Relaxed structures from a DFT study of the asymmetric 26.5° grain boundary (7 -12 4)/(-13 -6 2) (Σ19) in L12 Al3Sc

They can include metastable forms and reference structures, such as a clean host or a free molecule. Learned potentials proposed many of the starting structures, and made any amorphous part.

A form of the boundary (309 Al and 103 Sc atoms), relaxed in r2SCAN:
412
Lattice="12.923 0 -0.0048 1.2923 18.6826 0.0106 -0.4496 1.7336 30.0511" pbc="T T T"
Sc 7.108 9.341 0
Al 5.814 4.518 0.244
Sc 12.274 4.517 0.249
Al 3.881 16.268 0.164
Al 10.341 16.268 0.153
Al 2.591 11.441 0.461
Al 9.045 11.439 0.451
Sc 5.813 18.371 0.572
Al 12.278 18.371 0.566
Al 1.291 6.616 0.685
Al 7.747 6.615 0.669
Al 4.531 13.539 0.896
Sc 10.988 13.537 0.872
Al 6.454 1.795 0.969
Al 12.925 1.791 0.978
Sc 3.239 8.715 1.139
Al 9.691 8.722 1.12
Al 6.461 15.64 1.304
Al 12.928 15.64 1.296
Al 1.939 3.895 1.399
Sc 8.391 3.889 1.388
Al 5.174 10.813 1.601
Al 11.632 10.812 1.559
Sc 1.945 17.743 1.701
Al 8.396 17.749 1.71
Al 3.876 5.988 1.81
Al 10.334 5.987 1.799
Sc 7.11 12.914 2.042
Al 13.582 12.918 2.01
Al 2.585 1.163 2.133
Al 9.033 1.165 2.104
Sc 12.281 8.089 2.244
Al 5.817 8.104 2.263
Al 2.594 15.014 2.432
Al 9.049 15.026 2.419
Sc 4.517 3.273 2.53
Al 10.986 3.269 2.513
Al 1.317 10.188 2.715
Al 7.75 10.189 2.719
Al 4.524 17.126 2.847
Sc 10.979 17.126 2.84
Al 6.442 5.37 2.928
Al 12.923 5.36 2.935
Al 5.157 0.547 3.241
Al 11.64 0.553 3.235
Sc 3.234 12.298 3.181
Al 9.705 12.285 3.158
Al 1.941 7.452 3.375
Sc 8.392 7.459 3.373
Al 5.18 14.37 3.621
Al 11.617 14.384 3.564
Sc 0.658 2.661 3.672
Al 7.093 2.669 3.666
Al 10.348 9.571 3.816
Al 3.902 9.576 3.912
Sc 7.097 16.499 3.995
Al 13.572 16.496 3.969
Al 2.594 4.741 4.118
Al 9.027 4.731 4.061
Sc 12.294 11.663 4.234
Al 5.792 11.627 4.35
Al 2.604 18.61 4.409
Al 9.037 18.607 4.425
Sc 4.514 6.841 4.472
Al 10.974 6.821 4.46
Al 1.303 13.767 4.713
Al 7.803 13.786 4.726
Al 3.215 2.043 4.832
Sc 9.642 2.019 4.763
Al 12.923 8.926 4.903
Al 6.447 8.934 5.006
Sc 3.231 15.866 5.098
Al 9.682 15.865 5.112
Al 11.618 4.108 5.19
Al 5.129 4.185 5.303
Sc 8.424 11.032 5.408
Al 1.996 11.038 5.495
Al 11.642 18.011 5.477
Sc 0.6 6.191 5.622
Al 7.067 6.191 5.603
Al 5.161 17.988 5.562
Sc 5.792 1.48 5.841
Al 12.312 1.444 5.892
Al 9.104 8.317 6.045
Al 3.788 13.106 6.035
Al 10.385 13.093 5.99
Al 2.649 8.223 6.068
Sc 12.239 15.252 6.208
Al 5.774 15.265 6.289
Al 1.341 3.518 6.439
Al 7.633 3.572 6.577
Al 11.006 10.387 6.559
Al 1.331 17.279 6.644
Sc 9.645 5.633 6.687
Al 7.744 17.459 6.669
Al 6.483 12.616 6.816
Al 3.243 5.602 6.884
Al 12.967 12.504 6.898
Sc 4.56 10.369 6.972
Al 11.523 7.714 7.08
Sc 1.957 0.778 7.195
Al 5.215 7.458 7.225
Al 10.265 2.929 7.266
Sc 8.399 14.714 7.432
Al 3.945 3.036 7.544
Sc 0.763 9.543 7.525
Al 1.896 14.638 7.529
Al 10.316 16.95 7.635
Al 7.417 9.523 7.651
Al 3.799 16.639 7.828
Al 12.071 4.813 7.978
Sc 12.472 18.857 8.051
Al 6.078 18.969 8.086
Sc 7.863 1.052 8.257
Al 7.162 6.033 8.274
Al 9.17 11.928 8.335
Al 0.791 6.862 8.351
Al 12.919 2.381 8.625
Sc 4.663 13.732 8.749
Al 12.566 16.141 8.841
Al 3.094 7.981 8.878
Al 6.076 16.166 8.865
Al 9.451 7.474 8.958
Al 12.208 11.191 8.973
Sc 2.08 12.183 9.015
Al 6.453 11.49 9.119
Al 6.231 3.363 9.208
Sc 1.917 4.472 9.259
Al 1.84 17.654 9.378
Al 8.341 17.137 9.489
Al 10.176 2.178 9.588
Al 5.673 8.73 9.554
Sc 11.25 13.695 9.632
Al 11.915 8.622 9.659
Sc 8.899 4.659 9.949
Al 4.378 18.533 9.948
Al 10.765 18.299 10.124
Sc 4.933 5.907 10.202
Al 8.224 9.709 10.193
Al 1.556 9.776 10.239
Sc 7.615 14.445 10.445
Al 1.117 14.578 10.376
Al 5.644 0.867 10.512
Al 11.536 5.827 10.507
Al 4.227 10.888 10.565
Al 12.086 0.897 10.721
Al 1.656 2.084 10.923
Al 10.557 10.951 10.874
Sc 3.7 15.864 10.867
Al 8.044 2.063 11.076
Al 7.523 7.03 11.051
Sc 1.086 7.135 11.14
Al 10.116 15.778 11.101
Al 4.204 3.2 11.286
Al 13.25 12.107 11.363
Al 6.289 16.939 11.518
Sc 12.775 16.919 11.542
Al 3.657 8.245 11.626
Al 6.862 11.986 11.567
Al 10.854 3.349 11.735
Sc 10.087 8.194 11.759
Al 3.079 13.16 11.754
Al 0.462 4.385 12.035
Al 6.823 4.397 12.013
Al 9.506 13.179 12.042
Al 2.407 18.145 12.095
Sc 8.829 18.11 12.159
Sc 6.223 9.354 12.317
Al 12.647 9.397 12.338
Al 3.003 5.504 12.467
Al 5.581 14.318 12.471
Al 12.05 14.324 12.536
Sc 4.964 19.277 12.627
Al 9.437 5.56 12.692
Al 11.404 19.299 12.674
Sc 2.331 10.558 12.849
Al 8.807 10.523 12.991
Al 1.745 15.441 13.039
Al 5.551 6.703 13.14
Al 8.18 15.477 13.146
Al 6.209 1.771 13.163
Sc 12.711 1.764 13.273
Al 12.06 6.709 13.264
Al 4.918 11.691 13.465
Al 2.355 2.95 13.637
Sc 11.393 11.7 13.568
Al 4.324 16.633 13.609
Sc 8.78 2.942 13.749
Al 10.765 16.641 13.716
Al 1.712 7.89 13.814
Al 8.164 7.882 13.842
Al 1.063 12.871 14.056
Sc 7.532 12.866 14.144
Sc 4.916 4.094 14.181
Al 6.897 17.783 14.219
Al 13.343 17.784 14.193
Al 11.395 4.112 14.324
Al 4.282 9.063 14.376
Al 10.765 9.043 14.476
Sc 3.658 14.004 14.622
Al 10.117 14.026 14.715
Al 3.036 18.984 14.735
Sc 1.066 5.26 14.808
Al 7.506 5.261 14.801
Al 9.464 18.964 14.794
Al 6.877 10.217 15.025
Al 13.339 10.217 15.02
Al 6.249 15.173 15.249
Sc 12.689 15.174 15.242
Al 10.718 1.45 15.314
Al 4.29 1.47 15.256
Al 3.638 6.408 15.335
Sc 10.097 6.43 15.428
Al 2.989 11.391 15.573
Al 9.473 11.371 15.674
Al 2.36 16.322 15.726
Al 6.857 2.651 15.83
Al 0.411 2.65 15.857
Sc 6.223 7.568 15.906
Sc 8.838 16.34 15.869
Al 12.691 7.563 15.994
Al 12.043 12.544 16.236
Al 5.59 12.552 16.208
Al 2.99 3.793 16.334
Sc 4.975 17.492 16.301
Al 9.43 3.801 16.441
Al 11.399 17.483 16.413
Sc 2.361 8.734 16.481
Al 8.837 8.743 16.585
Al 1.695 13.725 16.786
Sc 1.044 18.67 16.777
Al 5.574 4.957 16.904
Al 8.203 13.73 16.91
Al 7.546 18.663 16.887
Al 12.009 4.993 17.011
Al 4.948 9.911 17.059
Sc 11.424 9.876 17.201
Al 2.35 1.135 17.376
Sc 8.79 1.157 17.423
Al 4.318 14.874 17.357
Al 1.705 6.11 17.514
Al 8.174 6.116 17.579
Al 10.751 14.93 17.583
Al 1.107 11.037 17.712
Sc 7.532 11.08 17.733
Sc 4.925 2.324 17.891
Al 11.348 2.289 17.955
Al 4.249 7.255 18.008
Al 6.932 16.037 18.037
Al 13.293 16.049 18.015
Al 10.675 7.274 18.296
Sc 3.668 12.24 18.291
Al 2.9 17.085 18.315
Al 10.098 12.189 18.424
Sc 0.98 3.515 18.508
Al 7.466 3.495 18.532
Al 6.893 8.448 18.483
Al 0.505 8.327 18.687
Al 9.551 17.234 18.764
Al 3.639 4.656 18.949
Sc 12.668 13.299 18.91
Al 6.231 13.404 18.999
Al 5.711 18.371 18.974
Al 12.098 18.35 19.126
Sc 10.055 4.57 19.183
Al 3.198 9.483 19.176
Al 1.669 19.537 19.329
Al 9.527 9.546 19.485
Al 2.218 14.607 19.543
Al 8.11 19.567 19.538
Sc 6.139 5.989 19.605
Al 12.637 5.856 19.674
Al 12.198 10.658 19.811
Sc 8.822 14.527 19.848
Al 2.989 2.135 19.926
Al 5.53 10.725 19.857
Al 9.376 1.901 20.102
Sc 4.856 15.775 20.101
Sc 2.505 6.739 20.418
Al 1.84 11.812 20.391
Al 8.081 11.704 20.496
Al 3.578 18.255 20.462
Al 5.413 3.297 20.561
Al 11.914 2.78 20.672
Sc 11.838 15.962 20.791
Al 7.523 17.071 20.842
Al 7.301 8.944 20.931
Sc 11.674 8.25 21.035
Al 1.547 9.243 21.077
Al 4.304 12.96 21.092
Al 1.189 4.293 21.209
Al 7.678 4.268 21.185
Al 10.661 12.453 21.172
Sc 9.091 6.702 21.301
Al 13.758 18.053 21.42
Al 4.585 8.506 21.715
Al 12.963 13.572 21.699
Al 6.592 14.401 21.776
Sc 5.892 19.382 21.793
Al 7.677 1.465 21.964
Sc 1.282 1.577 21.999
Al 1.683 15.621 22.072
Al 9.955 3.795 22.222
Al 3.439 3.484 22.415
Al 6.337 10.911 22.399
Al 11.858 5.796 22.521
Sc 12.992 10.891 22.524
Al 9.81 17.398 22.506
Sc 5.356 5.72 22.618
Al 8.539 12.975 22.825
Al 3.49 17.505 22.784
Sc 11.798 19.656 22.855
Al 2.232 12.72 22.97
Sc 9.195 10.065 23.078
Al 7.271 7.818 23.233
Al 0.787 7.93 23.152
Al 10.512 14.832 23.166
Al 6.01 2.975 23.381
Al 12.424 3.155 23.406
Sc 4.11 14.801 23.363
Al 2.749 10.047 23.491
Al 6.122 16.862 23.472
Al 12.413 16.916 23.611
Sc 1.516 5.182 23.842
Al 7.98 5.169 23.761
Al 9.966 7.328 24.015
Al 4.65 12.117 24.005
Al 11.106 12.211 23.981
Al 3.37 7.341 24.06
Al 1.442 18.99 24.158
Sc 7.962 18.954 24.209
Al 6.687 14.243 24.446
Sc 13.154 14.243 24.428
Al 8.593 2.446 24.488
Al 2.112 2.423 24.573
Sc 5.33 9.402 24.642
Al 11.759 9.395 24.555
Al 8.625 16.249 24.747
Al 4.073 4.569 24.938
Al 2.137 16.326 24.86
Sc 10.523 4.568 24.952
Al 7.307 11.5 25.043
Al 0.831 11.508 25.146
Al 10.539 18.391 25.218
Al 5.951 6.648 25.324
Al 12.452 6.667 25.337
Sc 4.113 18.415 25.287
Al 4.718 1.827 25.625
Al 11.15 1.824 25.641
Al 2.781 13.613 25.59
Sc 9.241 13.593 25.577
Al 7.963 8.807 25.7
Sc 1.46 8.771 25.816
Al 11.161 15.693 25.932
Al 4.727 15.703 25.989
Al 0.182 3.938 26.081
Sc 6.658 3.935 26.055
Al 9.852 10.858 26.138
Al 3.407 10.863 26.234
Al 8.574 6.064 26.429
Al 6.662 17.765 26.384
Sc 13.096 17.773 26.378
Al 2.137 6.05 26.486
Sc 5.362 12.975 26.677
Al 11.814 12.982 26.675
Al 2.114 19.881 26.815
Al 8.598 19.887 26.809
Al 4.05 8.149 26.892
Sc 10.521 8.136 26.869
Al 0.831 15.074 27.115
Al 7.313 15.064 27.122
Sc 2.775 3.308 27.21
Al 9.23 3.308 27.203
Al 6.005 10.245 27.331
Al 12.437 10.246 27.334
Al 2.768 17.165 27.537
Sc 9.237 17.161 27.52
Al 4.705 5.408 27.631
Al 11.16 5.42 27.618
Sc 1.473 12.345 27.806
Al 7.937 12.33 27.787
Al 4.722 19.269 27.946
Al 11.169 19.271 27.917
Al 0.173 7.516 28.04
Sc 6.644 7.52 28.008
Al 9.878 14.446 28.24
Al 5.359 2.685 28.34
Sc 11.81 2.691 28.349
Al 3.421 14.447 28.251
Al 8.581 9.621 28.449
Al 2.123 9.622 28.491
Al 7.293 4.794 28.746
Sc 5.363 16.545 28.662
Al 11.816 16.539 28.651
Al 0.826 4.794 28.754
Al 4.064 11.712 28.93
Sc 10.515 11.719 28.911
Al 0.829 18.643 29.072
Al 7.3 18.639 29.081
Sc 2.766 6.897 29.178
Al 9.224 6.895 29.154
Al 6.008 13.819 29.381
Al 12.463 13.818 29.365
Al 1.476 2.063 29.484
Sc 7.941 2.063 29.477
Al 4.709 8.995 29.599
Al 11.164 8.993 29.589
Sc 1.481 15.917 29.801
Al 7.941 15.916 29.806
Al 3.414 4.166 29.897
Al 9.874 4.166 29.886
Al 0.197 11.075 30.051

A form of the boundary (309 Al and 103 Sc atoms), relaxed in r2SCAN:
412
Lattice="12.923 0 -0.0012 1.2923 18.6826 0.0139 -0.4124 1.6329 30.0752" pbc="T T T"
Al 3.883 16.272 0.145
Al 10.342 16.272 0.148
Al 5.813 4.516 0.252
Sc 12.263 4.508 0.274
Al 2.603 11.449 0.437
Al 9.042 11.443 0.453
Sc 5.811 18.367 0.572
Al 12.275 18.373 0.575
Al 1.294 6.602 0.697
Al 7.745 6.612 0.685
Al 4.541 13.543 0.87
Sc 10.988 13.543 0.865
Al 6.456 1.791 0.98
Al 12.922 1.79 0.994
Sc 3.253 8.716 1.137
Al 9.681 8.708 1.117
Al 6.465 15.637 1.29
Al 12.93 15.648 1.287
Al 1.937 3.888 1.413
Sc 8.389 3.885 1.409
Al 11.632 10.807 1.531
Al 5.188 10.821 1.592
Sc 1.944 17.747 1.697
Al 8.401 17.754 1.708
Al 3.883 5.983 1.812
Al 10.32 5.983 1.823
Al 13.592 12.939 1.968
Al 2.582 1.165 2.14
Al 9.034 1.167 2.141
Sc 7.117 12.919 2.053
Sc 12.283 8.066 2.218
Al 5.827 8.103 2.268
Al 2.597 15.025 2.425
Al 9.05 15.02 2.423
Sc 4.52 3.27 2.539
Al 10.973 3.261 2.562
Al 1.326 10.174 2.672
Al 7.749 10.196 2.719
Sc 10.976 17.127 2.849
Al 6.446 5.372 2.939
Al 4.516 17.125 2.851
Al 12.909 5.349 2.962
Sc 3.23 12.292 3.127
Al 5.161 0.549 3.238
Al 9.712 12.298 3.165
Al 11.629 0.56 3.268
Al 1.951 7.427 3.358
Sc 8.385 7.476 3.418
Al 5.176 14.371 3.589
Al 11.615 14.391 3.557
Sc 0.649 2.662 3.698
Al 7.098 2.669 3.686
Al 10.354 9.569 3.742
Al 3.907 9.564 3.883
Sc 7.102 16.492 3.973
Al 13.571 16.501 3.975
Al 2.59 4.741 4.125
Al 9.029 4.73 4.097
Sc 12.357 11.693 4.143
Al 5.809 11.653 4.367
Al 2.592 18.613 4.421
Al 9.038 18.607 4.445
Sc 4.525 6.838 4.478
Al 10.96 6.847 4.488
Al 1.293 13.784 4.698
Al 3.213 2.055 4.837
Al 12.995 8.905 4.83
Al 7.77 13.745 4.805
Sc 9.626 2.029 4.881
Al 6.448 8.944 5.026
Sc 3.234 15.85 5.137
Al 9.661 15.851 5.11
Al 11.591 4.084 5.272
Al 5.134 4.181 5.311
Al 1.987 11.026 5.439
Sc 8.421 11.029 5.438
Al 5.153 18.014 5.53
Al 11.641 18.017 5.494
Sc 0.581 6.191 5.634
Al 7.072 6.179 5.634
Sc 5.786 1.482 5.845
Al 3.839 13.011 5.808
Al 12.292 1.461 5.949
Al 2.64 8.189 6.048
Al 9.004 8.357 6.148
Al 10.397 13.031 6.074
Al 11.206 10.386 6.163
Al 5.861 15.302 6.213
Sc 12.19 15.259 6.206
Al 1.34 3.53 6.46
Al 1.294 17.326 6.644
Al 7.728 17.458 6.649
Al 7.64 3.556 6.659
Sc 9.645 5.616 6.713
Sc 4.5 10.285 6.8
Al 3.245 5.593 6.884
Al 12.992 12.501 6.914
Al 11.524 7.754 7.086
Al 6.364 12.593 7.126
Sc 1.953 0.84 7.202
Al 5.233 7.436 7.233
Sc 0.785 9.528 7.51
Sc 8.425 14.714 7.484
Al 10.242 2.88 7.6
Al 3.976 3.047 7.567
Al 1.622 14.704 7.613
Al 10.283 16.969 7.628
Al 7.205 9.892 7.765
Al 3.831 16.882 7.799
Al 12.059 4.824 8.001
Al 4.126 14.325 7.976
Sc 12.411 18.875 8.086
Al 6.051 18.964 8.083
Sc 7.824 0.982 8.232
Al 7.184 5.98 8.302
Al 0.814 6.834 8.348
Sc 10.017 9.919 8.42
Al 12.871 2.394 8.658
Al 3.121 7.915 8.881
Al 6.04 16 8.862
Al 12.464 16.131 8.88
Al 9.581 7.221 9.101
Al 12.506 11.216 9.114
Al 8.492 12.238 9.14
Sc 2.385 12.315 9.129
Al 6.292 3.292 9.238
Sc 1.945 4.444 9.267
Al 1.796 17.607 9.385
Al 8.298 17.102 9.492
Al 5.664 8.674 9.588
Sc 11.215 13.599 9.613
Al 12.073 8.566 9.737
Sc 8.938 4.578 9.925
Al 5.175 13.142 9.952
Al 4.368 18.484 9.973
Al 10.739 18.292 10.128
Sc 4.962 5.834 10.206
Al 8.098 9.653 10.322
Al 1.684 9.797 10.257
Al 1.066 14.564 10.424
Al 5.677 0.818 10.51
Al 11.574 5.734 10.569
Sc 7.614 14.539 10.603
Al 11.98 0.914 10.664
Al 4.317 10.76 10.726
Sc 3.733 15.689 10.767
Al 1.656 2.032 10.905
Al 10.646 10.919 10.935
Al 8.259 1.978 10.972
Al 7.539 6.954 11.093
Sc 1.134 7.102 11.146
Al 10.145 15.76 11.072
Al 4.213 3.142 11.273
Al 13.332 12.089 11.444
Al 6.936 11.894 11.467
Al 6.265 16.909 11.544
Al 10.855 3.234 11.609
Sc 12.762 16.921 11.561
Al 3.694 8.168 11.665
Sc 10.129 8.155 11.75
Al 3.036 13.12 11.916
Al 0.489 4.327 12.044
Al 6.861 4.313 12.002
Al 9.507 13.144 12.038
Al 2.412 18.113 12.044
Sc 8.837 18.059 12.169
Sc 6.237 9.283 12.381
Al 12.704 9.372 12.352
Al 3.028 5.437 12.467
Al 12.062 14.298 12.544
Al 5.608 14.281 12.569
Sc 4.986 19.238 12.632
Al 9.472 5.495 12.689
Al 11.418 19.222 12.715
Sc 2.374 10.493 12.927
Al 8.823 10.473 13.012
Al 6.252 1.732 13.122
Al 5.588 6.621 13.149
Al 1.76 15.427 13.055
Sc 12.71 1.715 13.248
Al 8.214 15.454 13.208
Al 12.091 6.654 13.267
Al 4.957 11.648 13.487
Al 2.368 2.888 13.644
Sc 11.409 11.67 13.584
Al 4.322 16.594 13.618
Sc 8.821 2.874 13.71
Al 10.786 16.602 13.74
Al 1.744 7.825 13.827
Al 8.195 7.812 13.844
Al 1.084 12.84 14.092
Sc 4.94 4.025 14.176
Sc 7.554 12.833 14.163
Al 13.377 17.742 14.223
Al 6.905 17.753 14.25
Al 11.418 4.058 14.267
Al 4.313 8.999 14.415
Al 10.779 8.996 14.464
Sc 3.67 13.967 14.661
Al 10.135 13.992 14.744
Al 3.049 18.928 14.736
Sc 1.091 5.198 14.81
Al 7.538 5.193 14.778
Al 9.476 18.927 14.811
Al 6.9 10.169 15.037
Al 13.362 10.169 15.036
Al 4.324 1.412 15.263
Al 10.752 1.41 15.338
Al 3.665 6.346 15.33
Al 6.262 15.145 15.296
Sc 12.709 15.14 15.264
Sc 10.13 6.371 15.413
Al 3.021 11.342 15.61
Al 9.487 11.339 15.659
Al 6.895 2.585 15.824
Al 2.382 16.281 15.807
Al 0.423 2.596 15.851
Sc 6.246 7.505 15.911
Sc 8.86 16.313 15.898
Al 12.716 7.498 15.982
Al 5.605 12.526 16.23
Al 12.056 12.513 16.247
Al 3.014 3.736 16.334
Sc 4.979 17.464 16.364
Al 11.432 17.451 16.43
Al 9.478 3.744 16.456
Sc 2.391 8.668 16.49
Al 8.843 8.69 16.587
Al 1.709 13.684 16.807
Sc 1.09 18.623 16.826
Al 5.586 4.884 16.866
Al 8.212 13.717 16.925
Al 12.04 4.911 17.019
Al 7.548 18.606 16.952
Sc 11.426 9.845 17.147
Al 4.977 9.865 17.062
Al 2.382 1.116 17.359
Sc 8.814 1.1 17.442
Al 4.328 14.843 17.385
Al 1.738 6.04 17.53
Al 8.192 6.057 17.504
Al 10.772 14.901 17.607
Al 1.096 10.966 17.722
Sc 7.563 11.055 17.693
Sc 4.963 2.279 17.905
Al 11.388 2.225 18.03
Al 4.293 7.194 18.036
Al 13.311 16.011 18.03
Al 6.939 16.025 18.072
Al 10.764 7.218 18.158
Sc 3.671 12.183 18.324
Al 10.106 12.17 18.409
Sc 1.039 3.417 18.513
Al 7.535 3.43 18.53
Al 2.945 17.104 18.465
Al 0.468 8.249 18.63
Al 6.864 8.444 18.607
Al 9.587 17.196 18.801
Sc 12.666 13.236 18.928
Al 3.655 4.578 19.002
Al 6.261 13.384 18.981
Al 3.154 9.42 19.139
Al 5.541 18.36 19.102
Al 12.144 18.306 19.169
Sc 10.067 4.649 19.307
Al 9.483 9.578 19.348
Al 1.821 19.424 19.41
Sc 6.186 5.799 19.471
Al 2.226 14.604 19.505
Al 8.124 19.521 19.564
Al 12.734 5.774 19.65
Al 12.116 10.541 19.817
Al 5.702 10.685 19.752
Al 3.061 2.046 19.945
Sc 8.838 14.504 19.868
Al 9.432 1.855 20.101
Al 8.625 7.196 20.122
Sc 4.862 15.76 20.149
Al 1.727 11.772 20.337
Sc 2.585 6.739 20.46
Al 8.136 11.664 20.486
Al 5.503 3.236 20.582
Al 12.004 2.731 20.689
Sc 11.856 15.894 20.807
Al 7.508 17.046 20.836
Sc 11.415 8.023 20.945
Al 5.308 8.1 20.934
Al 1.294 9.122 20.959
Al 4.219 13.117 20.973
Al 1.336 4.207 21.194
Al 7.76 4.338 21.212
Al 10.68 12.423 21.193
Al 0.929 17.944 21.416
Sc 3.783 10.419 21.654
Al 12.986 13.504 21.726
Al 6.616 14.359 21.772
Sc 5.976 19.356 21.842
Al 7.749 1.374 21.991
Sc 1.389 1.464 21.988
Al 9.674 6.013 22.098
Al 1.741 15.514 22.073
Al 9.969 3.456 22.275
Al 6.595 10.446 22.309
Al 3.517 3.369 22.446
Al 12.178 5.634 22.461
Al 9.824 17.291 22.507
Al 3.558 17.458 22.474
Sc 5.375 5.624 22.59
Sc 13.015 10.81 22.564
Al 8.567 12.902 22.841
Al 7.436 7.745 22.948
Sc 11.848 19.498 22.872
Al 2.276 12.584 22.987
Al 0.808 7.837 23.16
Al 10.555 14.745 23.19
Sc 9.3 10.053 23.274
Al 6.072 2.88 23.425
Al 12.506 3.012 23.43
Sc 4.155 14.723 23.361
Al 6.16 16.782 23.415
Al 12.461 16.808 23.614
Al 7.939 5.036 23.861
Sc 1.61 5.079 23.867
Al 2.594 9.952 23.911
Al 4.796 11.981 23.926
Al 3.403 7.307 24
Al 11.16 12.149 24.026
Al 1.508 18.877 24.125
Sc 8.014 18.856 24.229
Al 9.961 7.327 24.266
Sc 13.219 14.147 24.439
Al 6.728 14.159 24.44
Al 8.647 2.324 24.544
Al 2.159 2.321 24.579
Sc 5.379 9.309 24.636
Al 11.813 9.312 24.635
Al 8.666 16.157 24.763
Al 2.209 16.254 24.802
Sc 10.566 4.488 24.937
Al 4.139 4.487 24.964
Al 7.352 11.394 25.048
Al 0.805 11.433 25.244
Sc 4.174 18.309 25.192
Al 10.587 18.283 25.237
Al 6.03 6.593 25.269
Al 12.507 6.554 25.376
Al 4.762 1.731 25.629
Al 2.84 13.491 25.586
Sc 9.275 13.5 25.596
Al 11.208 1.725 25.653
Al 7.991 8.685 25.707
Sc 1.443 8.645 25.931
Al 11.21 15.597 25.949
Al 4.771 15.608 25.977
Al 0.229 3.837 26.099
Sc 6.698 3.846 26.101
Al 9.893 10.775 26.191
Al 3.446 10.769 26.332
Al 6.702 17.67 26.388
Sc 13.151 17.676 26.376
Al 2.185 5.947 26.517
Al 8.624 5.967 26.484
Sc 5.415 12.863 26.656
Al 11.849 12.912 26.716
Al 2.171 19.778 26.806
Al 8.639 19.79 26.835
Al 4.088 8.04 26.909
Sc 10.571 8.046 26.947
Al 0.891 14.989 27.112
Al 7.354 14.967 27.135
Sc 2.824 3.211 27.225
Al 9.284 3.213 27.223
Al 6.052 10.142 27.355
Al 12.474 10.164 27.402
Al 2.827 17.077 27.512
Sc 9.28 17.068 27.535
Al 11.203 5.313 27.649
Al 4.75 5.318 27.651
Al 7.973 12.235 27.806
Sc 1.517 12.272 27.856
Al 4.766 19.171 27.933
Al 11.218 19.173 27.934
Sc 6.683 7.419 28.021
Al 0.208 7.399 28.106
Al 3.48 14.355 28.251
Al 9.917 14.356 28.261
Al 5.399 2.584 28.366
Sc 11.856 2.591 28.377
Al 2.168 9.531 28.543
Al 8.612 9.517 28.482
Sc 5.412 16.453 28.665
Al 11.864 16.45 28.661
Al 0.871 4.69 28.787
Al 7.335 4.701 28.784
Sc 10.547 11.622 28.937
Al 4.119 11.63 28.957
Al 0.878 18.549 29.079
Al 7.344 18.547 29.094
Sc 2.812 6.795 29.209
Al 9.259 6.796 29.204
Al 6.055 13.727 29.389
Al 12.506 13.736 29.377
Al 1.525 1.965 29.499
Sc 7.989 1.972 29.502
Al 4.758 8.895 29.621
Al 11.197 8.889 29.636
Sc 1.537 15.83 29.8
Al 7.987 15.822 29.822
Al 3.458 4.067 29.926
Al 9.917 4.067 29.929
Al 0.234 10.974 30.075
Sc 6.695 10.974 30.075
